Relaxed structures: amorphous SiO2/HfO2 with an oxide layer of 50% Al and 50% Pa

Each slab has the added oxide between SiO2 below and HfO2 above. Learned potentials melted, quenched and relaxed it. DFT then relaxed only its middle, for up to 12 steps.

A slab (Al4Hf24O112Pa4Si24), relaxed in r2SCAN:
168
Lattice="10.5 0 0 0 10.5 0 0 0 29" pbc="T T F"
O 6.755 5.609 5.339
O 3.919 6.022 5.329
O 9.316 6.219 5.346
O 10.026 8.776 5.345
O 8.464 3.611 5.513
O 1.366 6.71 5.511
O 8.96 0.891 5.728
Si 8.218 5.173 5.912
Si 10.4 7.28 5.913
O 2.693 2.35 6.026
Si 5.292 5.45 6.012
O 5.055 3.831 6.08
O 0.951 0.298 6.193
Si 9.948 10.167 6.195
Si 8.991 2.382 6.432
Si 2.692 6.386 6.363
O 4.995 1.237 6.72
Si 4.161 2.634 6.697
O 0.071 2.704 6.705
Si 1.38 1.749 6.791
O 3.12 7.67 7.257
O 5.299 9.043 7.331
O 5.401 6.365 7.379
O 2.547 5.173 7.456
O 8.339 5.241 7.531
O 10.437 7.407 7.544
O 9.418 9.768 7.694
Si 5.199 0.071 7.846
O 8.08 2.36 7.786
Si 4.609 7.704 7.914
O 3.86 3.095 8.22
O 1.715 1.569 8.354
Si 9.597 8.398 8.543
O 6.625 0.3 8.554
O 3.906 0.121 8.825
Si 3.162 4.442 8.784
O 8.208 7.57 8.813
Si 8.342 5.941 8.972
Si 7.494 1.55 9.085
Si 2.52 0.666 9.444
O 4.748 7.759 9.508
O 1.754 4.078 9.574
O 9.681 5.328 9.604
O 3.999 5.332 9.836
O 7.067 5.4 9.785
O 1.839 9.772 9.814
O 6.517 2.59 9.912
O 10.089 8.635 10.05
O 8.467 0.95 10.274
Si 0.654 5.054 10.262
O 1.305 6.531 10.286
Si 4.292 6.722 10.66
O 2.69 1.513 10.828
Si 6.874 5.542 11.341
Pa 1.298 8.401 11.299
Si 6.172 2.704 11.485
O 3.275 7.5 11.598
O 0.198 4.484 11.71
O 5.517 6.309 11.673
O 4.619 2.861 11.804
Si 8.22 0.654 11.871
O 6.783 4.098 12.122
Si 3.389 1.891 12.221
O 8.089 6.166 12.194
O 7.791 9.598 12.235
O 6.881 1.517 12.299
Al 9.722 5.551 12.625
O 1.269 10.137 12.615
O 9.418 1.136 12.814
O 0.12 7.05 12.833
O 3.95 0.69 13.13
O 2.421 2.77 13.242
O 5.737 8.242 13.601
Si 7.133 9.027 13.604
Hf 0.452 0.644 14.009
O 2.469 7.838 14.132
O 9.073 4.803 14.161
O 1.462 5.147 14.33
Al 1.085 6.825 14.263
O 8.157 7.89 14.316
Pa 7.081 5.444 14.443
Si 1.932 3.642 14.543
O 6.947 10.283 14.619
Al 3.812 0.575 14.839
Hf 4.223 7.805 14.879
O 10.158 9.609 14.868
O 0.595 2.743 14.958
O 5.275 5.983 15.064
O 2.138 0.415 15.387
O 7.178 3.343 15.374
Si 9.373 8.321 15.383
O 4.86 1.851 15.61
O 10.443 7.122 15.575
Hf 6.864 1.313 15.748
O 4.233 9.613 15.744
O 8.88 1.503 15.842
O 2.959 3.762 15.791
Pa 9.378 3.442 16.163
O 7.883 5.657 16.377
Al 4.303 3.175 16.688
O 3.151 7.459 16.691
O 8.509 8.775 16.657
Hf 2.325 9.628 17.048
O 0.11 4.723 17.447
O 5.388 4.439 17.569
O 6.459 0.588 17.656
O 1.154 0.503 17.813
Pa 1.855 6.189 17.803
O 5.877 7.778 17.818
O 0.882 8.189 17.848
Hf 7.371 9.219 18.149
O 4.02 2.296 18.214
O 9.401 2.528 18.189
Hf 6.982 5.942 18.151
O 3.717 9.8 18.586
O 2.766 4.561 18.709
O 8.21 7.442 18.947
O 8.111 4.679 19.097
O 8.937 9.964 19.133
Hf 5.043 0.886 19.182
Hf 10.416 0.921 19.216
Hf 4.574 4.159 19.413
Hf 9.977 4.219 19.378
O 2.938 7.066 19.358
Hf 4.603 8.011 19.387
Hf 10.074 8.148 19.438
O 0.378 6.154 19.705
O 5.592 6.03 19.792
O 6.009 9.594 19.87
O 5.818 2.607 19.957
O 0.677 2.662 19.979
O 0.765 9.661 20.026
O 9.947 0.895 21.549
O 4.697 0.89 21.552
O 4.701 4.391 21.552
O 9.95 4.396 21.551
O 4.703 7.896 21.555
O 9.954 7.888 21.552
O 1.972 0.889 21.745
O 7.222 0.891 21.749
O 1.976 4.391 21.747
O 7.226 4.392 21.746
O 1.981 7.89 21.746
O 7.228 7.889 21.748
Hf 0.858 2.641 22.033
Hf 6.108 2.641 22.036
Hf 0.86 6.141 22.036
Hf 6.112 6.14 22.036
Hf 0.861 9.638 22.032
Hf 6.109 9.639 22.037
Hf 3.443 0.889 23.134
Hf 8.693 0.891 23.134
Hf 3.443 4.388 23.136
Hf 8.695 4.391 23.135
Hf 3.447 7.889 23.137
Hf 8.697 7.889 23.136
O 4.735 2.64 23.504
O 9.985 2.643 23.502
O 4.738 6.138 23.505
O 9.989 6.14 23.508
O 4.738 9.641 23.51
O 9.987 9.642 23.5
O 2.294 2.638 23.562
O 7.545 2.642 23.563
O 2.297 6.14 23.566
O 7.548 6.14 23.565
O 2.296 9.638 23.561
O 7.547 9.639 23.562

A slab (Al4Hf24O112Pa4Si24), relaxed in r2SCAN:
168
Lattice="10.5 0 0 0 10.5 0 0 0 29" pbc="T T F"
O 10.116 6.56 5.243
O 10.09 9.16 5.173
O 9.346 1.275 5.258
O 9.196 4.045 5.389
O 2.081 8.043 5.483
Si 0.441 7.893 5.755
O 7.469 5.895 5.923
Si 9.2 10.285 5.949
Si 9.087 5.543 6.034
O 7.614 9.796 6.046
O 4.703 9.292 6.073
O 5.853 1.203 6.24
Si 9.341 2.633 6.178
O 4.55 5.86 6.23
Si 3.198 8.731 6.555
Si 6.062 10.117 6.585
O 5.995 3.833 6.701
Si 6.083 5.442 6.697
O 0.166 2.857 7.08
O 2.293 9.936 7.149
Si 6.465 2.39 7.183
O 8.076 2.392 7.158
Si 3.392 6.002 7.431
O 0.282 7.858 7.396
O 10.027 10.475 7.354
O 1.754 5.787 7.498
O 9.614 5.577 7.611
O 3.493 7.612 7.708
Si 1.002 10.329 8.049
O 6.267 6.156 8.14
Si 0.398 6.431 8.207
O 6.15 9.936 8.201
O 3.85 4.76 8.401
O 1.461 1.271 8.63
Si 0.568 2.601 8.622
O 6.029 2.026 8.7
O 1.51 3.752 9.151
Si 6.338 0.569 9.379
O 0.623 9.518 9.427
O 9.798 2.294 9.542
Si 2.986 4.157 9.694
Si 6.418 6.474 9.729
O 0.727 6.641 9.714
O 7.891 0.42 9.828
O 3.839 2.918 10.258
O 7.905 6.213 10.318
O 5.947 7.943 10.348
Si 8.951 1.4 10.559
O 5.37 0.739 10.694
O 5.271 5.712 10.652
Si 0.072 9.352 10.925
O 2.419 5.034 10.966
Si 1.041 5.895 11.137
O 9.458 8.187 11.097
O 3.394 7.658 11.181
Si 4.682 2.079 11.329
Si 4.905 7.172 11.413
O 9.915 0.353 11.482
O 8.242 2.435 11.475
O 10.013 5.385 11.464
Si 8.952 6.664 11.487
O 1.296 9.315 11.938
O 5.679 3.056 12.21
O 1.186 6.98 12.258
Si 2.41 8.154 12.418
O 3.655 1.626 12.53
Al 7.385 2.915 12.804
O 3.476 9.449 12.919
O 8.392 6.78 13.03
O 5.26 7.12 12.986
O 10.37 2.648 13.323
Al 10.438 0.887 13.394
Si 3.071 0.374 13.457
O 2.759 7.328 13.841
O 1.57 0.613 13.864
O 6.919 1.641 13.933
O 8.224 4.119 13.876
Si 9.715 3.574 14.428
O 9.23 0.249 14.463
Pa 4.97 2.785 14.546
O 5.255 4.802 14.546
O 4.088 0.676 14.754
O 10.386 4.994 14.904
Pa 4.318 6.746 14.934
Pa 8.35 6.34 15.075
O 3.144 3.058 15.514
O 6.623 7.285 15.563
Hf 7.88 0.996 15.655
O 10.095 7.274 15.742
O 9.431 2.713 15.781
O 3.563 8.665 15.837
Al 4.624 10.044 15.937
O 6.467 2.749 16.003
O 2.714 5.692 15.977
Al 0.968 6.024 16.069
O 6.364 10.039 16.074
O 8.482 9.851 17.441
Pa 2.889 3.475 17.535
O 0.788 4.778 17.465
O 1.279 7.267 17.52
O 8.284 7.27 17.512
O 8.103 1.91 17.647
O 1.116 2.171 17.582
O 8.153 4.575 17.552
O 4.851 4.728 17.644
O 4.266 10.175 17.632
O 4.648 2.213 17.685
O 4.811 7.522 17.671
Hf 6.659 8.474 17.686
O 1.181 9.787 17.676
Hf 9.829 3.171 17.855
Hf 10.042 8.491 17.856
Hf 2.937 8.553 17.925
Hf 6.421 3.244 17.998
Hf 1.175 0.7 19.139
Hf 8.232 5.871 19.142
Hf 8.185 0.547 19.168
Hf 4.588 0.807 19.226
Hf 1.183 5.936 19.199
Hf 4.803 6.048 19.157
O 6.575 7.065 19.323
O 9.976 7.06 19.34
O 2.856 1.837 19.374
O 9.895 1.757 19.364
O 2.963 7.043 19.365
O 6.493 9.711 19.372
O 6.421 1.782 19.458
O 2.811 4.524 19.482
O 6.487 4.547 19.635
O 9.909 4.472 19.587
O 9.899 9.7 19.592
O 2.918 9.758 19.648
O 1.173 0.371 21.266
O 4.685 0.366 21.27
O 8.185 0.37 21.268
O 1.168 5.619 21.263
O 4.684 5.616 21.265
O 8.173 5.621 21.266
O 1.174 3.095 21.457
O 4.677 3.09 21.455
O 8.174 3.094 21.459
O 1.179 8.345 21.453
O 4.682 8.342 21.458
O 8.18 8.344 21.463
Hf 2.925 4.209 21.744
Hf 6.426 4.213 21.749
Hf 9.923 4.213 21.747
Hf 2.93 9.461 21.75
Hf 6.433 9.461 21.752
Hf 9.93 9.465 21.75
Hf 1.175 1.628 22.848
Hf 4.678 1.628 22.849
Hf 8.177 1.628 22.849
Hf 1.176 6.879 22.843
Hf 4.679 6.875 22.847
Hf 8.179 6.876 22.851
O 2.927 0.337 23.217
O 6.434 0.338 23.221
O 9.93 0.337 23.224
O 2.926 5.586 23.209
O 6.428 5.586 23.223
O 9.924 5.587 23.219
O 2.926 2.777 23.274
O 6.423 2.779 23.278
O 9.925 2.78 23.276
O 2.927 8.026 23.275
O 6.427 8.027 23.28
O 9.932 8.028 23.276

A slab (Al4Hf24O112Pa4Si24), relaxed in r2SCAN:
168
Lattice="10.5 0 0 0 10.5 0 0 0 29" pbc="T T F"
O 8.869 8.301 5.229
O 10.175 5.834 5.351
O 0.759 0.532 5.487
O 0.396 3.266 5.532
O 6.502 7.397 5.477
O 6.655 10.052 5.48
O 6.299 2.237 5.616
O 8.28 4 5.631
O 0.887 8.255 5.791
Si 10.03 7.358 5.917
Si 7.415 8.677 5.874
Si 9.808 4.388 6.025
O 5.803 4.938 6.029
Si 6.811 3.659 6.223
Si 0.844 1.93 6.338
Si 6.358 0.833 6.461
Si 0.954 9.727 6.473
Si 6.037 6.415 6.672
O 2.39 1.992 6.901
O 2.43 9.941 7.141
O 4.859 0.7 7.177
O 4.779 7.23 7.314
O 7.738 0.859 7.359
O 10.222 1.77 7.537
O 9.678 7.114 7.481
O 7.6 8.695 7.516
O 10.159 9.803 7.495
Si 3.263 0.778 7.611
O 9.866 4.404 7.64
O 6.827 3.411 7.819
O 7.197 6.24 7.831
Si 9.21 0.554 8.006
Si 8.287 7.394 8.249
O 2.878 5.903 8.381
O 4.265 3.652 8.638
Si 3.914 7.117 8.657
Si 5.819 3.397 9.099
Si 10.43 4.015 9.106
O 3.094 1.109 9.16
O 1.557 3.983 9.214
Si 3.053 4.557 9.264
O 3.038 8.306 9.308
O 8.969 0.279 9.572
O 5.049 6.822 9.774
O 8.549 7.564 9.815
O 5.901 1.963 9.86
O 10.148 2.614 9.902
O 9.641 5.036 10.109
O 6.194 4.514 10.202
O 0.678 7.743 10.386
Si 2.704 0.757 10.658
Si 2.131 8.409 10.671
O 3.636 4.915 10.763
Si 5.155 5.61 10.831
O 1.762 9.987 10.755
Si 9.673 7.773 10.979
Si 8.706 0.136 11.161
O 4.192 0.494 11.339
Si 5.751 1.235 11.291
O 7.096 0.308 11.435
O 1.812 1.913 11.421
Si 0.21 2.361 11.405
Si 9.532 4.991 11.737
O 9.233 9.181 11.666
O 9.65 1.238 11.966
O 2.867 7.935 12.014
O 9.674 6.575 12.093
O 0.112 3.806 12.188
O 5.694 6.17 12.199
O 8.174 4.53 12.504
O 5.481 2.074 12.627
Al 3.329 8.422 13.633
O 2.312 10.16 13.665
O 4.821 9.537 13.812
Pa 3.858 1.136 13.865
Al 5.806 6.383 13.869
Si 8.008 4.481 14.127
O 4.229 6.86 14.418
O 7.614 10.39 14.44
O 2.481 2.616 14.503
O 6.444 4.86 14.547
O 8.299 3.002 14.669
O 6.793 7.603 14.734
Al 6.309 9.333 14.716
O 8.974 5.607 14.769
O 2.338 8.099 15.124
O 5.23 2.104 15.22
O 1.411 5.411 15.19
O 0.167 1 15.309
Hf 8.713 1.207 15.297
Hf 1.223 9.779 15.534
O 10.265 8.406 15.725
O 3.322 0.141 15.909
Hf 10.286 6.417 15.988
Pa 1.519 3.501 16.125
Hf 3.231 6.629 16.192
O 3.537 4.525 16.417
Pa 5.568 3.669 16.497
O 5.958 9.297 16.507
Hf 6.891 7.559 16.844
O 10.216 4.394 17.002
O 7.42 4.186 17.099
O 5.445 6.179 17.067
O 8.379 1.209 17.209
O 1.508 6.543 17.405
O 2 1.917 17.468
O 8.736 6.672 17.517
O 1.53 9.737 17.583
O 5.157 1.521 17.734
O 3.766 8.028 17.725
Pa 3.935 10.127 17.75
Hf 8.814 4.213 18.589
O 8.969 9.33 18.654
Al 0.274 9.389 18.736
O 5.187 4.031 18.761
O 6.669 7.747 18.852
O 1.794 4.053 18.987
Hf 8.644 0.966 19.125
O 10.014 2.626 19.085
Hf 5.396 6.068 19.178
Hf 1.472 2.165 19.347
O 7.51 2.775 19.33
Hf 1.553 6.072 19.288
Hf 8.749 7.393 19.434
Hf 5.638 2.148 19.52
O 0.31 7.83 19.477
O 3.478 0.651 19.701
O 0.167 0.333 19.788
O 7.29 5.511 19.807
O 10.077 5.494 19.761
O 6.824 0.41 19.868
O 3.506 5.92 19.859
O 1.726 1.604 21.481
O 5.23 1.599 21.48
O 8.734 1.603 21.485
O 5.232 6.849 21.49
O 1.73 6.854 21.493
O 8.737 6.852 21.489
O 1.733 4.327 21.689
O 5.229 4.323 21.679
O 8.735 4.326 21.684
O 1.734 9.574 21.681
O 5.235 9.572 21.675
O 8.738 9.574 21.679
Hf 3.484 0.189 21.961
Hf 6.986 0.19 21.964
Hf 10.485 0.194 21.967
Hf 3.482 5.441 21.977
Hf 6.982 5.44 21.97
Hf 10.484 5.443 21.977
Hf 1.731 2.852 23.071
Hf 5.23 2.852 23.066
Hf 8.732 2.854 23.071
Hf 1.734 8.108 23.076
Hf 5.235 8.106 23.071
Hf 8.737 8.106 23.072
O 3.48 1.558 23.432
O 6.981 1.559 23.437
O 10.482 1.561 23.442
O 3.484 6.813 23.447
O 6.987 6.81 23.442
O 3.484 4 23.504
O 6.979 4 23.494
O 10.481 4.003 23.503
O 10.483 6.813 23.451
O 3.487 9.255 23.494
O 6.985 9.252 23.492
O 10.485 9.257 23.499

A slab (Al4Hf24O112Pa4Si24), relaxed in r2SCAN:
168
Lattice="10.5 0 0 0 10.5 0 0 0 29" pbc="T T F"
O 4.819 0.511 5.2
O 2.461 5.691 5.364
O 5.513 8.206 5.352
O 10.147 10.12 5.44
O 2.208 0.648 5.528
O 5.112 5.533 5.54
O 7.657 6.452 5.505
O 1.726 8.403 5.467
O 7.354 10.024 5.468
O 3.628 3.132 5.554
O 10.402 6.494 5.734
Si 5.764 9.775 5.795
Si 3.611 1.467 5.877
Si 6.106 6.777 5.944
Si 1.202 9.896 5.947
Si 3.704 4.766 5.966
Si 1.471 6.856 6.001
Si 8.765 9.824 6.285
Si 8.962 6.721 6.476
O 8.879 8.307 6.881
O 5.441 9.821 7.402
O 8.666 0.412 7.474
O 3.866 1.414 7.477
O 6.324 6.992 7.549
O 8.414 3.063 7.622
O 3.632 4.993 7.587
O 1.766 6.825 7.61
O 1.096 9.805 7.551
O 8.94 5.704 7.755
Si 5.03 0.634 8.294
O 6.371 1.542 8.344
Si 7.987 1.631 8.271
Si 3.048 6.274 8.432
Si 8.961 4.293 8.552
O 4.09 7.516 8.63
O 0.04 3.918 8.913
Si 5.614 7.057 8.973
Si 0.968 9.969 9.106
O 5.499 5.513 9.488
O 2.332 5.523 9.662
O 4.74 0.166 9.806
O 8.516 1.543 9.788
O 2.339 10.053 9.812
O 10.197 9.974 9.937
O 8.197 4.441 9.966
Si 1.132 4.452 10.017
O 6.269 8.052 10.024
O 1.87 3.051 10.394
Si 3.55 10.394 10.854
Al 9.043 0.395 10.986
O 4.38 3.542 10.994
Si 5.059 5.001 10.96
O 8.326 6.841 10.981
O 0.469 5.199 11.277
Si 7.982 5.263 11.335
Si 7.337 8.144 11.262
O 7.97 9.578 11.314
Si 3.015 2.821 11.502
O 3.271 1.242 11.665
O 4.243 6.163 11.696
O 6.452 4.96 11.827
O 3.632 9.165 11.886
O 1.28 7.873 12.323
O 9.737 1.062 12.453
O 8.842 4.989 12.662
O 6.588 7.789 12.669
O 2.468 3.386 12.9
Pa 10.47 6.324 13.023
Si 2.56 8.581 13.005
Hf 5.053 6.489 13.497
O 9.101 7.704 13.543
O 3.301 7.461 13.94
O 2.071 9.824 13.931
Si 9.483 1.487 13.98
O 8.728 2.924 14.116
O 4.33 4.765 14.135
Si 2.835 4.199 14.242
Al 7.471 7.643 14.327
O 1.716 5.426 14.438
O 6.89 5.9 14.489
O 8.463 0.45 14.715
O 5.701 8.002 14.91
O 0.341 1.646 14.982
O 9.5 5.818 15.428
Pa 7.908 4.285 15.49
O 2.605 3.365 15.586
O 0.789 7.987 15.63
O 8.181 8.296 15.864
Pa 1.575 10.284 15.915
Hf 2.356 6.749 16.096
O 3.294 0.841 16.228
O 5.757 2.981 16.198
Al 9.689 7.405 16.22
O 3.422 8.652 16.192
Si 5.046 8.692 16.193
O 5.788 10.159 16.214
Hf 0.749 3.334 16.423
Hf 7.944 10.287 16.469
O 4.16 5.935 16.636
O 9.251 3.357 16.762
O 9.897 10.25 16.963
Hf 4.972 1.325 17.164
O 1.19 5.259 17.179
Hf 5.093 4.426 17.44
O 7.073 5.102 17.395
O 5.511 8.053 17.632
O 7.141 1.356 17.683
O 1.307 2.19 17.842
O 10.049 7.573 17.965
O 1.536 9.644 17.984
O 2.586 7.134 18.205
O 4.12 2.811 18.414
O 7.906 9.381 18.421
Al 4.335 6.922 18.484
O 4.402 10.432 18.739
Pa 9.993 9.477 19.009
O 5.204 5.536 19.08
Hf 0.8 5.987 19.068
O 9.43 5.416 19.214
Hf 7.493 5.665 19.404
Hf 6.078 9.226 19.407
Hf 7.866 1.977 19.49
Hf 2.414 2.413 19.473
Hf 2.805 9.235 19.534
O 9.541 0.919 19.556
O 1.548 4.153 19.919
O 4.38 8.063 19.861
O 7.049 3.801 19.953
O 1.814 0.542 20.072
O 6.639 0.595 20.126
O 6.956 7.514 20.055
O 1.134 7.841 20.067
O 2.824 2.323 21.681
O 8.077 2.324 21.699
O 2.82 5.822 21.68
O 8.072 5.827 21.698
O 2.826 9.336 21.682
O 8.081 9.333 21.699
O 0.295 2.323 21.885
O 5.551 2.325 21.891
O 0.292 5.822 21.882
O 5.546 5.827 21.885
O 0.298 9.325 21.887
O 5.552 9.328 21.89
Hf 1.412 0.575 22.167
Hf 6.666 0.577 22.184
Hf 1.408 4.073 22.165
Hf 6.662 4.076 22.181
Hf 1.407 7.574 22.163
Hf 6.661 7.576 22.182
Hf 4.071 2.325 23.272
Hf 9.329 2.321 23.282
Hf 4.07 5.825 23.269
Hf 9.326 5.821 23.281
Hf 4.074 9.328 23.27
Hf 9.331 9.323 23.282
O 2.781 0.58 23.642
O 2.777 4.076 23.638
O 2.778 7.577 23.632
O 5.221 0.575 23.704
O 8.035 0.576 23.66
O 10.478 0.572 23.702
O 5.217 4.078 23.699
O 8.031 4.074 23.655
O 10.474 4.072 23.699
O 5.216 7.576 23.7
O 8.032 7.576 23.655
O 10.474 7.57 23.697

A slab (Al4Hf24O112Pa4Si24), relaxed in r2SCAN:
168
Lattice="10.5 0 0 0 10.5 0 0 0 29" pbc="T T F"
O 3.032 5.545 5.226
O 3.666 2.724 5.303
O 1.016 7.548 5.261
O 8.821 7.913 5.528
O 10.329 9.98 5.452
O 4.324 0.111 5.688
O 6.169 8.656 5.652
O 1.853 0.997 5.834
O 9.912 2.078 5.948
O 6.963 6.157 5.891
Si 2.386 6.914 5.908
O 3.54 8.05 5.889
Si 10.304 8.427 5.93
Si 3.625 4.202 5.993
Si 3.38 1.358 6.155
Si 7.364 7.682 6.195
Si 4.714 9.126 6.233
Si 0.332 0.782 6.27
O 7.902 3.769 6.38
O 5.187 4.408 6.36
O 10.488 4.592 6.672
Si 6.7 4.818 6.737
Si 9.413 3.357 6.815
O 2.556 3.998 7.216
O 1.871 6.428 7.392
Si 1.29 4.928 7.628
O 10.494 8.426 7.56
O 3.558 1.579 7.762
O 7.48 7.823 7.795
O 4.841 9.188 7.834
O 0.295 0.471 7.874
O 6.757 5.049 8.349
O 9.469 2.91 8.376
Si 10.331 9.633 8.649
O 4.723 3.605 8.976
Si 4.266 2.077 9.122
O 0.921 4.522 9.132
O 8.787 9.58 9.188
O 5.417 0.931 9.323
Si 7.675 8.387 9.264
Si 5.096 9.84 9.277
Si 5.946 4.474 9.627
Si 10.43 3.323 9.652
O 6.336 9.03 9.912
O 0.657 9.338 10.024
O 8.084 7.052 10.095
O 3.702 9.62 10.095
O 0.822 2.062 10.232
O 3.382 2.107 10.474
O 6.947 3.622 10.493
O 5.29 5.59 10.653
O 9.695 3.904 10.912
Si 2.023 2.035 11.324
O 10.197 7.275 11.534
Si 0.548 8.639 11.489
Al 8.178 3.952 11.642
Si 8.58 6.985 11.625
Si 3.204 9.639 11.609
O 2.237 0.48 12.017
O 2.107 8.479 11.953
O 3.092 5.339 12.136
Si 4.68 5.412 12.151
O 7.816 8.26 12.322
O 8.29 5.61 12.435
O 1.793 2.992 12.584
O 4.44 9.554 12.607
O 10.376 9.57 12.683
O 7.779 2.873 12.916
O 5.307 4.107 12.97
O 5.152 6.625 13.182
Al 2.083 4.569 13.322
Al 8.866 9.093 13.51
Si 6.473 3.184 13.742
Pa 5.862 8.602 13.937
Hf 1.474 0.075 14.075
O 0.806 5.557 14.182
O 5.763 1.857 14.263
O 9.164 7.559 14.341
O 7.5 9.774 14.345
O 10.286 0.982 14.455
O 9.617 3.661 14.729
O 2.807 1.241 14.831
O 3.079 4.81 14.834
O 6.874 4.311 14.937
Pa 9.177 5.674 14.986
O 1.806 9.046 15.23
Si 9.704 2.172 15.379
O 4.668 9.666 15.353
Pa 5.097 5.447 15.477
O 6.474 7.102 15.454
Hf 4.547 1.29 15.698
O 3.723 7.15 15.737
O 8.221 1.734 15.882
Hf 1.908 6.238 15.88
O 0.036 6.878 16.283
O 4.548 3.229 16.373
O 0.176 2.274 16.652
Hf 3.24 9.061 16.836
O 6.37 0.35 17.234
Si 7.926 0.883 17.207
O 8.764 9.953 17.321
O 9.289 4.712 17.396
O 3.834 0.455 17.483
O 8.466 7.473 17.548
O 1.855 4.973 17.56
O 1.992 7.552 17.593
Hf 10.434 8.485 17.587
O 4.923 5.483 17.695
O 1.394 9.96 17.685
O 5.002 8.418 17.975
Hf 6.98 8.787 18.034
Hf 0.392 3.522 18.148
Hf 3.899 3.631 18.235
O 2.251 2.512 18.5
O 8.178 1.714 18.553
O 5.122 2.438 19.104
Pa 8.587 5.913 19.115
Hf 5.124 0.529 19.167
Hf 1.641 0.7 19.247
O 10.467 7.365 19.218
Hf 1.792 6.337 19.339
Hf 4.992 6.601 19.421
O 6.879 7.381 19.488
O 0.059 2.129 19.577
O 6.858 9.998 19.701
Al 9.202 1.038 19.757
O 6.985 4.827 19.769
O 0.06 4.851 19.761
O 3.45 4.917 19.785
O 3.309 7.469 19.833
O 10.326 10.134 19.77
O 3.37 10.299 19.862
O 1.677 0.756 21.445
O 5.185 0.758 21.44
O 8.688 0.752 21.449
O 1.674 6.003 21.445
O 5.183 6.003 21.441
O 8.679 6.002 21.445
O 1.678 3.479 21.634
O 5.181 3.482 21.634
O 8.678 3.475 21.634
O 1.682 8.731 21.636
O 5.186 8.733 21.625
O 8.688 8.728 21.636
Hf 3.428 4.599 21.927
Hf 6.932 4.599 21.928
Hf 10.427 4.598 21.927
Hf 3.435 9.85 21.923
Hf 6.939 9.851 21.923
Hf 10.435 9.851 21.934
Hf 1.68 2.014 23.026
Hf 5.182 2.016 23.023
Hf 8.68 2.014 23.029
Hf 1.679 7.265 23.025
Hf 5.182 7.268 23.018
Hf 8.681 7.263 23.027
O 3.436 0.726 23.39
O 6.932 0.727 23.392
O 10.435 0.726 23.406
O 3.43 5.979 23.391
O 6.932 5.977 23.397
O 10.429 5.974 23.397
O 3.435 8.418 23.448
O 6.93 8.418 23.448
O 3.429 3.167 23.454
O 6.93 3.168 23.458
O 10.429 3.166 23.454
O 10.432 8.416 23.461
